Relaxed structures: I-42d AgAlS2(101) on F-43m NbRuSb(110)

3 cells of AgAlS2(101) on 4 of NbRuSb(110), with [1-3-1] along [1-1-1]; the film is strained by +4.6% and +1.6% in the plane and −3.1% along its normal. The learned potential PET-MAD placed the film on the substrate, for up to three pairs of terminations. DFT then relaxed up to 6 Å on each side of the interface, with the rest of the substrate held and the rest of the film rigid, and the same atoms of each slab alone.

The interface (24 Ag, 24 Al, 44 Nb, 44 Ru, 48 S and 44 Sb atoms), relaxed in r2SCAN+rVV10:
228
Lattice="8.6973 6.1499 0 -8.6973 6.1499 0 0 0 56" pbc="T T F"
Sb -4.35 3.187 7.077
Sb -0.001 3.187 7.077
Sb 4.347 3.187 7.077
Sb -0.001 9.337 7.077
Nb 0 0.055 7.365
Ru -2.171 1.536 7.387
Nb -4.349 6.205 7.365
Nb 0 6.205 7.365
Nb 4.349 6.205 7.365
Ru -6.52 7.686 7.387
Ru -2.171 7.686 7.387
Ru 2.178 7.686 7.387
Nb -2.174 3.064 9.334
Nb 2.175 3.064 9.334
Nb -2.174 9.214 9.334
Nb 2.175 9.214 9.334
Ru -4.349 4.665 9.393
Ru 0 4.665 9.393
Ru 4.349 4.665 9.393
Ru 0 10.815 9.393
Sb -6.522 6.14 9.459
Sb -2.174 6.14 9.459
Sb 2.175 6.14 9.459
Sb 6.523 6.14 9.459
Nb 0 0.014 11.595
Ru -2.175 1.543 11.595
Ru 2.173 1.543 11.595
Sb -4.349 3.084 11.551
Sb 0 3.084 11.551
Sb 4.349 3.084 11.551
Nb -4.348 6.164 11.595
Nb 0 6.164 11.595
Nb 4.349 6.164 11.595
Ru -2.175 7.693 11.595
Ru 2.173 7.693 11.595
Sb 0 9.234 11.551
Nb -2.174 3.075 13.742
Nb 2.174 3.075 13.742
Ru -4.349 4.612 13.742
Ru 0 4.612 13.742
Ru 4.349 4.612 13.742
Sb -6.523 6.15 13.742
Sb -2.174 6.15 13.742
Sb 2.174 6.15 13.742
Sb 6.523 6.15 13.742
Nb -2.174 9.225 13.742
Nb 2.174 9.225 13.742
Ru 0 10.762 13.742
Nb 0 0 15.917
Ru -2.174 1.538 15.917
Ru 2.174 1.538 15.917
Sb -4.349 3.075 15.917
Sb 0 3.075 15.917
Sb 4.349 3.075 15.917
Nb -4.349 6.15 15.917
Nb 0 6.15 15.917
Nb 4.349 6.15 15.917
Ru -2.174 7.687 15.917
Ru 2.174 7.687 15.917
Sb 0 9.225 15.917
Nb -2.174 3.075 18.091
Nb 2.174 3.075 18.091
Ru -4.349 4.612 18.091
Ru 0 4.612 18.091
Ru 4.349 4.612 18.091
Sb -6.523 6.15 18.091
Sb -2.174 6.15 18.091
Sb 2.174 6.15 18.091
Sb 6.523 6.15 18.091
Nb -2.174 9.225 18.091
Nb 2.174 9.225 18.091
Ru 0 10.762 18.091
Nb 0 0 20.265
Ru -2.174 1.538 20.265
Ru 2.174 1.538 20.265
Sb -4.349 3.075 20.265
Sb 0 3.075 20.265
Sb 4.349 3.075 20.265
Nb -4.349 6.15 20.265
Nb 0 6.15 20.265
Nb 4.349 6.15 20.265
Ru -2.174 7.687 20.265
Ru 2.174 7.687 20.265
Sb 0 9.225 20.265
Nb -2.174 3.075 22.44
Nb 2.174 3.075 22.44
Ru -4.349 4.612 22.44
Ru 0 4.612 22.44
Ru 4.349 4.612 22.44
Sb -6.523 6.15 22.44
Sb -2.174 6.15 22.44
Sb 2.174 6.15 22.44
Sb 6.523 6.15 22.44
Nb -2.174 9.225 22.44
Nb 2.174 9.225 22.44
Ru 0 10.762 22.44
Ru -2.173 1.537 24.586
Ru 2.171 1.541 24.604
Sb 0.003 3.08 24.614
Nb 8.693 6.148 24.602
Nb -4.352 6.152 24.606
Nb 0.003 6.158 24.608
Nb 4.346 6.153 24.597
Ru -2.169 7.687 24.614
Ru 2.172 7.687 24.618
Sb -4.339 9.23 24.633
Sb -0.004 9.229 24.626
Sb 4.341 9.223 24.604
Sb -6.548 6.109 26.732
Sb -2.194 6.116 26.75
Sb 6.51 6.158 26.725
Nb -2.178 3.102 26.767
Nb 2.179 3.073 26.797
Ru -4.38 4.62 26.754
Ru 4.357 4.647 26.81
Ru 0.033 4.658 26.778
Sb 2.199 6.151 26.777
Nb 2.157 9.188 26.836
Ru -0.034 10.753 26.829
Nb -2.142 9.177 26.871
Ru -2.186 1.661 28.797
Sb -4.394 3.114 28.942
Nb -4.403 6.209 28.916
Nb -0.011 6.158 28.897
Nb 8.627 6.154 28.864
Ru -6.538 7.559 28.89
Ru -2.162 7.608 28.895
Ru 2.237 7.601 28.948
Sb -4.356 9.201 28.928
Sb 0.064 3.097 28.963
Nb 4.423 6.138 28.951
Sb 0.066 9.29 29.154
Ag -2.167 4.051 30.436
S 6.663 6.019 30.458
Ag -6.803 5.339 30.601
S 1.659 6.066 30.794
Ag 3.335 4.307 31.041
S -3.261 6.25 31.108
Ag 1.366 2.131 31.387
Ag 3.661 8.072 31.441
Ag -1.619 8.488 31.409
S -0.476 3.921 32.545
S 5.266 3.909 32.615
S 2.607 10.201 32.6
Al 6.516 5.796 32.738
Al -4.683 5.846 32.893
Al 0.81 5.761 32.893
S 5.45 7.724 33.355
S -0.206 7.755 33.408
S -6.005 7.632 33.481
Al 0.934 9.637 34.042
Al -2.022 3.394 34.078
Al 3.727 3.392 34.139
S -0.577 11.351 34.293
S 2.331 5.172 34.488
S -3.35 5.171 34.591
Ag 0.824 0.98 35.207
Ag -1.968 7.233 35.182
Ag 3.769 7.171 35.207
S -0.796 2.865 35.898
S -3.695 9.015 35.898
S 2.103 9.015 35.898
Ag -5.001 4.773 36.559
Ag 0.797 4.773 36.559
Ag 6.595 4.773 36.559
S -6.353 6.835 37.298
S -0.555 6.835 37.298
S 5.243 6.835 37.298
Al -2.035 2.42 37.734
Al -4.934 8.569 37.734
Al 0.864 8.569 37.734
S -3.165 4.318 38.315
S 2.633 4.318 38.315
S -0.266 10.468 38.315
Al -7.832 6.215 38.9
Al -2.034 6.215 38.9
Al 3.765 6.215 38.9
S -0.557 1.797 39.334
S -3.456 7.947 39.334
S 2.342 7.947 39.334
Ag -4.997 3.855 40.071
Ag 0.801 3.855 40.071
Ag -2.098 10.005 40.071
S -6.594 5.764 40.733
S -0.796 5.764 40.733
S 5.003 5.764 40.733
Ag -2.102 1.522 41.393
Ag -5.001 7.672 41.393
Ag 0.797 7.672 41.393
S -3.454 3.584 42.133
S 2.344 3.584 42.133
S -0.555 9.734 42.133
Al -2.035 5.318 42.569
Al 3.763 5.319 42.569
Al 0.864 11.468 42.569
S -0.267 1.067 43.149
S -3.166 7.217 43.149
S 2.633 7.217 43.149
Al 0.865 2.964 43.735
Al -2.034 9.114 43.735
Al 3.764 9.114 43.735
S -6.355 4.696 44.169
S -0.557 4.696 44.169
S 5.241 4.696 44.169
Ag -4.986 6.719 44.95
Ag 0.812 6.719 44.95
Ag 6.61 6.719 44.95
S 2.088 2.454 45.56
S -0.811 8.604 45.56
S 4.987 8.604 45.56
Ag -1.963 4.199 46.297
Ag 3.835 4.199 46.297
Ag 0.936 10.349 46.297
S -3.368 6.28 46.909
S 2.43 6.28 46.909
S 8.229 6.28 46.909
Al 0.902 1.952 47.44
Al -1.997 8.102 47.44
Al 3.802 8.102 47.44
Al -5.287 5.801 47.917
Al 0.511 5.801 47.917
Al 6.309 5.801 47.917
S -0.277 3.75 48.159
S -3.176 9.9 48.159
S 2.622 9.9 48.159
S -6.34 7.391 48.95
S -0.541 7.391 48.95
S 5.257 7.391 48.95

The strained slab of I-42d AgAlS2(101) alone (24 Ag, 24 Al and 48 S atoms), relaxed in r2SCAN+rVV10:
96
Lattice="8.6973 6.1499 0 -8.6973 6.1499 0 0 0 32" pbc="T T F"
S -3.991 6.385 6.951
S 1.808 6.386 6.951
S 7.606 6.385 6.951
Ag -2.133 5.01 7.359
Ag 3.666 5.01 7.359
Ag 0.767 11.16 7.359
Ag 0.569 1.615 8.218
Ag -2.33 7.765 8.218
Ag 3.468 7.765 8.218
S -0.428 3.98 8.633
S 5.37 3.98 8.633
S 2.471 10.13 8.633
Al -4.838 5.821 8.911
Al 0.961 5.821 8.911
Al 6.759 5.821 8.911
S -6.034 7.685 9.57
S -0.236 7.685 9.57
S 5.562 7.685 9.57
Al -2.014 3.425 10.188
Al 3.784 3.425 10.188
Al 0.885 9.575 10.188
S -3.464 5.129 10.62
S 2.335 5.129 10.62
S -0.564 11.278 10.62
Ag 0.843 1.006 11.31
Ag -2.056 7.156 11.31
Ag 3.742 7.156 11.31
S -0.805 2.862 12.01
S -3.704 9.012 12.01
S 2.094 9.012 12.01
Ag -5.01 4.771 12.671
Ag 0.788 4.771 12.671
Ag 6.586 4.771 12.671
S -6.362 6.832 13.41
S -0.564 6.832 13.41
S 5.234 6.832 13.41
Al -2.044 2.417 13.846
Al -4.943 8.567 13.846
Al 0.855 8.567 13.846
S -3.174 4.315 14.427
S 2.624 4.315 14.427
S -0.275 10.465 14.427
Al -7.841 6.212 15.012
Al -2.043 6.213 15.012
Al 3.756 6.213 15.012
S -0.566 1.794 15.446
S -3.465 7.944 15.446
S 2.333 7.944 15.446
Ag -5.006 3.853 16.183
Ag 0.792 3.853 16.183
Ag -2.107 10.002 16.183
S -6.603 5.761 16.845
S -0.805 5.761 16.845
S 4.994 5.761 16.845
Ag -2.111 1.52 17.505
Ag -5.01 7.67 17.505
Ag 0.788 7.67 17.505
S -3.463 3.582 18.244
S 2.335 3.582 18.244
S -0.564 9.731 18.244
Al -2.044 5.316 18.68
Al 3.754 5.316 18.68
Al 0.855 11.466 18.68
S -0.275 1.065 19.261
S -3.175 7.215 19.261
S 2.624 7.215 19.261
Al 0.856 2.962 19.847
Al -2.043 9.112 19.847
Al 3.755 9.112 19.847
S -6.364 4.694 20.281
S -0.566 4.694 20.281
S 5.232 4.694 20.281
Ag -4.995 6.716 21.062
Ag 0.803 6.716 21.062
Ag 6.601 6.716 21.062
S 2.079 2.452 21.672
S -0.82 8.602 21.672
S 4.979 8.602 21.672
Ag -1.972 4.197 22.408
Ag 3.826 4.197 22.408
Ag 0.927 10.347 22.408
S -3.377 6.277 23.021
S 2.421 6.277 23.021
S 8.22 6.277 23.021
Al 0.893 1.95 23.552
Al -2.006 8.1 23.552
Al 3.793 8.1 23.552
Al -5.296 5.799 24.029
Al 0.502 5.799 24.029
Al 6.3 5.799 24.029
S -0.286 3.747 24.271
S -3.185 9.897 24.271
S 2.613 9.897 24.271
S -6.349 7.389 25.062
S -0.55 7.389 25.062
S 5.248 7.389 25.062

The interface (24 Ag, 24 Al, 44 Nb, 44 Ru, 48 S and 44 Sb atoms), relaxed in r2SCAN+rVV10:
228
Lattice="8.6973 6.1499 0 -8.6973 6.1499 0 0 0 56" pbc="T T F"
Sb -4.35 3.187 7.183
Sb -0.001 3.187 7.183
Sb 4.347 3.187 7.183
Sb -0.001 9.337 7.183
Nb 0 0.055 7.47
Ru -2.171 1.536 7.493
Nb -4.349 6.205 7.47
Nb 0 6.205 7.47
Nb 4.349 6.205 7.47
Ru -6.52 7.686 7.493
Ru -2.171 7.686 7.493
Ru 2.178 7.686 7.493
Nb -2.174 3.064 9.439
Nb 2.175 3.064 9.439
Nb -2.174 9.214 9.439
Nb 2.175 9.214 9.439
Ru -4.349 4.665 9.498
Ru 0 4.665 9.498
Ru 4.349 4.665 9.498
Ru 0 10.815 9.498
Sb -6.522 6.14 9.564
Sb -2.174 6.14 9.564
Sb 2.175 6.14 9.564
Sb 6.523 6.14 9.564
Nb 0 0.014 11.701
Ru -2.175 1.543 11.7
Ru 2.173 1.543 11.7
Sb -4.349 3.084 11.657
Sb 0 3.084 11.657
Sb 4.349 3.084 11.657
Nb -4.348 6.164 11.701
Nb 0 6.164 11.701
Nb 4.349 6.164 11.701
Ru -2.175 7.693 11.7
Ru 2.173 7.693 11.7
Sb 0 9.234 11.657
Nb -2.174 3.075 13.848
Nb 2.174 3.075 13.848
Ru -4.349 4.612 13.848
Ru 0 4.612 13.848
Ru 4.349 4.612 13.848
Sb -6.523 6.15 13.848
Sb -2.174 6.15 13.848
Sb 2.174 6.15 13.848
Sb 6.523 6.15 13.848
Nb -2.174 9.225 13.848
Nb 2.174 9.225 13.848
Ru 0 10.762 13.848
Nb 0 0 16.022
Ru -2.174 1.538 16.022
Ru 2.174 1.538 16.022
Sb -4.349 3.075 16.022
Sb 0 3.075 16.022
Sb 4.349 3.075 16.022
Nb -4.349 6.15 16.022
Nb 0 6.15 16.022
Nb 4.349 6.15 16.022
Ru -2.174 7.687 16.022
Ru 2.174 7.687 16.022
Sb 0 9.225 16.022
Nb -2.174 3.075 18.196
Nb 2.174 3.075 18.196
Ru -4.349 4.612 18.196
Ru 0 4.612 18.196
Ru 4.349 4.612 18.196
Sb -6.523 6.15 18.196
Sb -2.174 6.15 18.196
Sb 2.174 6.15 18.196
Sb 6.523 6.15 18.196
Nb -2.174 9.225 18.196
Nb 2.174 9.225 18.196
Ru 0 10.762 18.196
Nb 0 0 20.371
Ru -2.174 1.538 20.371
Ru 2.174 1.538 20.371
Sb -4.349 3.075 20.371
Sb 0 3.075 20.371
Sb 4.349 3.075 20.371
Nb -4.349 6.15 20.371
Nb 0 6.15 20.371
Nb 4.349 6.15 20.371
Ru -2.174 7.687 20.371
Ru 2.174 7.687 20.371
Sb 0 9.225 20.371
Nb -2.174 3.075 22.545
Nb 2.174 3.075 22.545
Ru -4.349 4.612 22.545
Ru 0 4.612 22.545
Ru 4.349 4.612 22.545
Sb -6.523 6.15 22.545
Sb -2.174 6.15 22.545
Sb 2.174 6.15 22.545
Sb 6.523 6.15 22.545
Nb -2.174 9.225 22.545
Nb 2.174 9.225 22.545
Ru 0 10.762 22.545
Ru 2.178 1.547 24.707
Sb -0.01 3.064 24.707
Sb 4.347 3.093 24.73
Nb 0.008 6.146 24.7
Nb 4.359 6.143 24.744
Nb -4.348 6.162 24.692
Nb 8.668 6.156 24.725
Ru -2.174 7.701 24.709
Ru 2.169 7.696 24.706
Sb -0.001 9.239 24.71
Sb 4.367 9.206 24.703
Ru 6.525 7.658 24.758
Ru -4.341 4.624 26.848
Sb -6.543 6.123 26.834
Sb -2.128 6.092 26.819
Sb 2.156 6.116 26.838
Nb 2.179 9.253 26.836
Nb 2.174 3.03 26.9
Nb -2.148 3.071 26.949
Ru 0.025 4.577 26.87
Ru 4.33 4.641 26.925
Nb -2.157 9.207 26.883
Ru -0.047 10.803 26.903
Sb 6.456 6.196 27.028
Nb -4.363 6.019 28.945
Ru 2.176 7.696 28.925
Sb -4.215 9.057 28.883
Sb -0.038 9.147 28.908
Ru -6.552 7.524 29.009
Ru -2.03 7.486 28.958
Nb -0.006 0.138 29.072
Sb -4.426 3.159 29.097
Sb 0.17 3.162 29.075
Ru -2.142 1.677 29.208
Nb 0.06 6.172 29.16
Nb 4.146 6.181 29.22
Al -1.689 3.596 30.849
S -2.678 5.718 30.81
S 2.633 4.872 30.931
S 0.058 10.952 30.987
S 5.621 6.7 31.224
Al 1.933 8.38 31.202
Al 3.941 3.093 31.379
S -5.88 7.21 31.457
S 0.122 7.143 31.875
Al 6.881 5.164 32.244
Al -4.567 5.455 32.189
Al 1.117 5.277 32.537
S -0.388 3.59 32.779
S 2.906 9.732 32.753
S -3.134 9.59 32.889
Ag 4.262 7.564 33.218
Ag 1.048 1.502 33.306
Ag -1.704 7.599 33.567
S -3.488 5.898 34.136
S 8.061 5.872 34.075
S 2.45 5.867 34.244
Ag 1.141 10.241 34.663
Ag -1.892 4.01 34.85
Ag 3.944 3.928 34.894
S 2.525 1.902 35.473
S 5.461 8.076 35.485
S -0.236 8.173 35.555
Al -4.672 6.403 35.968
Al 1.126 6.403 35.968
Al 6.924 6.403 35.968
S -5.802 4.505 36.549
S -0.004 4.505 36.549
S 5.794 4.505 36.549
Al 1.128 2.607 37.135
Al -1.771 8.757 37.135
Al 4.027 8.757 37.135
S -0.295 0.876 37.569
S -3.194 7.026 37.569
S 2.605 7.026 37.569
Ag -1.835 4.967 38.306
Ag 3.963 4.967 38.306
Ag 1.064 11.117 38.306
S -3.433 3.058 38.968
S 2.366 3.058 38.968
S -0.533 9.208 38.968
Ag -4.739 7.3 39.628
Ag 1.059 7.3 39.628
Ag 6.858 7.3 39.628
S -6.091 5.238 40.367
S -0.292 5.239 40.367
S 5.506 5.239 40.367
Al -4.672 3.504 40.803
Al 1.126 3.504 40.803
Al -1.773 9.654 40.803
S -0.004 1.605 41.384
S -2.903 7.755 41.384
S 2.895 7.755 41.384
Al -7.57 5.858 41.97
Al -1.771 5.858 41.97
Al 4.027 5.858 41.97
S -3.194 4.127 42.403
S 2.605 4.127 42.403
S -0.295 10.276 42.403
Ag -1.835 2.068 43.14
Ag -4.734 8.218 43.14
Ag 1.064 8.218 43.14
S -6.332 6.309 43.803
S -0.533 6.309 43.803
S 5.265 6.309 43.803
Ag -4.693 4.456 44.489
Ag 1.106 4.456 44.489
Ag -1.793 10.605 44.489
S -0.288 2.432 45.189
S -3.186 8.582 45.189
S 2.612 8.582 45.189
Al -7.547 6.869 45.624
Al -1.749 6.869 45.624
Al 4.05 6.869 45.624
S -2.873 4.979 46.238
S 2.925 4.979 46.238
S 0.026 11.129 46.238
Al -1.664 3.124 46.902
Al 4.134 3.124 46.902
Al 1.235 9.274 46.902
S -5.949 7.426 47.169
S -0.151 7.426 47.169
S 5.647 7.426 47.169
Ag -4.991 5.048 47.585
Ag 0.808 5.048 47.585
Ag 6.606 5.048 47.585
Ag 1.005 2.269 48.412
Ag -1.894 8.419 48.412
Ag 3.904 8.419 48.412
S -0.82 3.663 48.873
S 4.978 3.663 48.873
S 2.079 9.813 48.873

The strained slab of I-42d AgAlS2(101) alone (24 Ag, 24 Al and 48 S atoms), relaxed in r2SCAN+rVV10:
96
Lattice="8.6973 6.1499 0 -8.6973 6.1499 0 0 0 32" pbc="T T F"
S -3.18 4.693 6.933
S 2.618 4.693 6.933
S -0.281 10.842 6.933
S -5.798 7.202 7.726
S 0 7.202 7.726
S 5.798 7.202 7.726
Al -2.105 3.107 7.94
Al 3.694 3.107 7.94
Al 0.794 9.257 7.94
Al -4.625 5.402 8.455
Al 1.173 5.402 8.455
Al 6.97 5.402 8.454
S -0.203 3.582 8.976
S -3.102 9.732 8.976
S 2.696 9.733 8.976
Ag 1.188 1.477 9.559
Ag -1.711 7.627 9.559
Ag 4.087 7.628 9.559
S -3.447 5.905 10.335
S 2.351 5.905 10.335
S 8.149 5.905 10.334
Ag -1.806 4.022 10.947
Ag 3.992 4.023 10.948
Ag 1.093 10.173 10.948
S 2.595 1.989 11.703
S -0.304 8.139 11.703
S 5.495 8.139 11.703
Al -4.665 6.435 12.157
Al 1.134 6.435 12.157
Al 6.932 6.435 12.157
S -5.795 4.537 12.738
S 0.003 4.537 12.738
S 5.801 4.537 12.738
Al 1.135 2.64 13.323
Al -1.764 8.79 13.323
Al 4.034 8.79 13.323
S -0.287 0.908 13.757
S -3.186 7.058 13.757
S 2.612 7.058 13.757
Ag -1.828 4.999 14.494
Ag 3.97 4.999 14.494
Ag 1.071 11.149 14.494
S -3.425 3.091 15.156
S 2.373 3.091 15.156
S -0.526 9.241 15.156
Ag -4.731 7.332 15.816
Ag 1.067 7.332 15.816
Ag 6.865 7.332 15.816
S -6.083 5.271 16.555
S -0.285 5.271 16.555
S 5.513 5.271 16.555
Al -4.665 3.536 16.991
Al 1.134 3.536 16.991
Al -1.765 9.686 16.991
S 0.003 1.638 17.572
S -2.896 7.787 17.572
S 2.902 7.787 17.572
Al -7.562 5.89 18.158
Al -1.764 5.89 18.158
Al 4.034 5.89 18.158
S -3.186 4.159 18.592
S 2.612 4.159 18.592
S -0.287 10.309 18.592
Ag -1.828 2.1 19.328
Ag -4.727 8.25 19.328
Ag 1.071 8.25 19.328
S -6.324 6.341 19.991
S -0.526 6.341 19.991
S 5.272 6.341 19.991
Ag -4.685 4.488 20.677
Ag 1.113 4.488 20.677
Ag -1.786 10.638 20.677
S -0.28 2.464 21.377
S -3.179 8.614 21.377
S 2.619 8.614 21.377
Al -7.539 6.901 21.812
Al -1.741 6.901 21.812
Al 4.057 6.901 21.812
S -2.866 5.011 22.426
S 2.933 5.011 22.426
S 0.034 11.161 22.426
Al -1.656 3.156 23.09
Al 4.142 3.156 23.09
Al 1.243 9.306 23.09
S -5.942 7.458 23.358
S -0.144 7.458 23.358
S 5.655 7.458 23.358
Ag -4.983 5.08 23.773
Ag 0.815 5.08 23.773
Ag 6.613 5.08 23.773
Ag 1.012 2.301 24.601
Ag -1.887 8.451 24.601
Ag 3.911 8.451 24.601
S -0.813 3.695 25.061
S 4.986 3.695 25.061
S 2.086 9.845 25.061
